Relaxed crystal structures

HfSnN2 (R3m), relaxed in HSE06:
{"group": "R3m", "cell": {"a": 3.288, "c": 20.794}, "sites": [["Sn", "3a", 0, 0, 0.023], ["Hf", "3a", 0, 0, 0.4955], ["N", "3a", 0, 0, 0.1984], ["N", "3a", 0, 0, 0.7517]]}

HfSnN2 (P-3m1), no spin, relaxed in HSE06:
{"group": "P-3m1", "cell": {"a": 3.44, "c": 12.287}, "sites": [["Hf", "2d", "1/3", "2/3", 0.11], ["N", "2d", "1/3", "2/3", 0.9298], ["N", "2c", 0, 0, 0.2467], ["Sn", "2d", "1/3", "2/3", 0.6567]]}

CuHf2N3 (R-3m), relaxed in HSE06:
{"group": "R-3m", "cell": {"a": 3.278, "c": 25.019}, "sites": [["Cu", "3b", 0, 0, 0.5], ["Hf", "6c", 0, 0, 0.2764], ["N", "3a", 0, 0, 0], ["N", "6c", 0, 0, 0.4256]]}

Hf2N2Te (P63/mmc), relaxed in HSE06:
{"group": "P6_3/mmc", "cell": {"a": 3.67, "c": 13.93}, "sites": [["Hf", "4f", "1/3", "2/3", 0.0913], ["N", "4f", "1/3", "2/3", 0.9373], ["Te", "2b", 0, 0, 0.25]]}

Hf3AsN3 (P-31m), relaxed in HSE06:
{"group": "P-31m", "cell": {"a": 6.191, "c": 6.71}, "sites": [["Hf", "6k", 0.3455, 0, 0.1952], ["N", "6k", 0.3268, 0, 0.8684], ["As", "2d", "1/3", "2/3", 0.5]]}

Hf2N2Te (Immm), relaxed in HSEsol:
{"group": "Immm", "cell": {"a": 4.079, "b": 3.671, "c": 12.5}, "sites": [["Te", "2a", 0, 0, 0], ["Hf", "4j", 0, 0.5, 0.1837], ["N", "4i", 0, 0, 0.2696]]}

Hf2N2Te (Immm), relaxed in HSE06:
{"group": "Immm", "cell": {"a": 4.106, "b": 3.694, "c": 12.615}, "sites": [["Te", "2a", 0, 0, 0], ["Hf", "4j", 0, 0.5, 0.1839], ["N", "4i", 0, 0, 0.2694]]}

Hf2N2Po (Immm), relaxed in HSE06:
{"group": "Immm", "cell": {"a": 4.105, "b": 3.74, "c": 12.868}, "sites": [["Po", "2a", 0, 0, 0], ["Hf", "4j", 0, 0.5, 0.1862], ["N", "4i", 0, 0, 0.2675]]}

Hf2N2Te (C2/c), relaxed in HSE06:
{"group": "C2/c", "cell": {"a": 13.122, "b": 4.083, "c": 7.264, "beta": 106.1}, "sites": [["Hf", "8f", 0.1811, -0.0009, 0.0905], ["N", "8f", 0.2323, 0.499, 0.6162], ["Te", "4e", 0, 0.8233, 0.25]]}

Hf2AsN2 (C2/m), relaxed in HSEsol:
{"group": "C2/m", "cell": {"a": 5.365, "b": 12.005, "c": 5.367, "beta": 97.54}, "sites": [["Hf", "4g", 0, 0.3225, 0], ["Hf", "4h", 0, 0.1763, 0.5], ["N", "8j", 0.2479, 0.2733, 0.7476], ["As", "4i", 0.155, 0, 0.849]]}

Hf4AsN4Te (P-1), relaxed in HSEsol:
{"group": "P-1", "cell": {"a": 7.189, "b": 8.75, "c": 6.686, "alpha": 67.79, "beta": 74.43, "gamma": 65.76}, "sites": [["Hf", "2i", 0.0762, 0.1611, 0.3566], ["Hf", "2i", 0.8344, 0.6632, 0.3521], ["Hf", "2i", 0.5839, 0.1602, 0.3597], ["Hf", "2i", 0.3292, 0.6582, 0.3522], ["N", "2i", 0.8072, 0.1155, 0.5437], ["N", "2i", 0.5583, 0.6198, 0.5259], ["N", "2i", 0.3076, 0.1151, 0.5364], ["N", "2i", 0.0593, 0.6152, 0.5335], ["As", "2i", 0.9214, 0.156, 0.0025], ["Te", "2i", 0.6816, 0.6368, -0.004]]}

Hf4N4PoTe (P2/c), relaxed in HSEsol:
{"group": "P2/c", "cell": {"a": 13.097, "b": 4.046, "c": 7.23, "beta": 106.07}, "sites": [["Hf", "4g", 0.183, -0.0011, 0.0914], ["Hf", "4g", 0.6787, 0.4987, 0.0893], ["N", "4g", 0.2359, 0.4989, 0.6179], ["N", "4g", 0.7315, 0.9989, 0.6158], ["Po", "2e", 0, 0.7601, 0.25], ["Te", "2f", 0.5, 0.3067, 0.25]]}

Hf2N2Po (C2/c), relaxed in HSE06:
{"group": "C2/c", "cell": {"a": 13.334, "b": 4.072, "c": 7.303, "beta": 105.95}, "sites": [["Hf", "8f", 0.182, -0.0011, 0.091], ["N", "8f", 0.2347, 0.4987, 0.6174], ["Po", "4e", 0, 0.7666, 0.25]]}
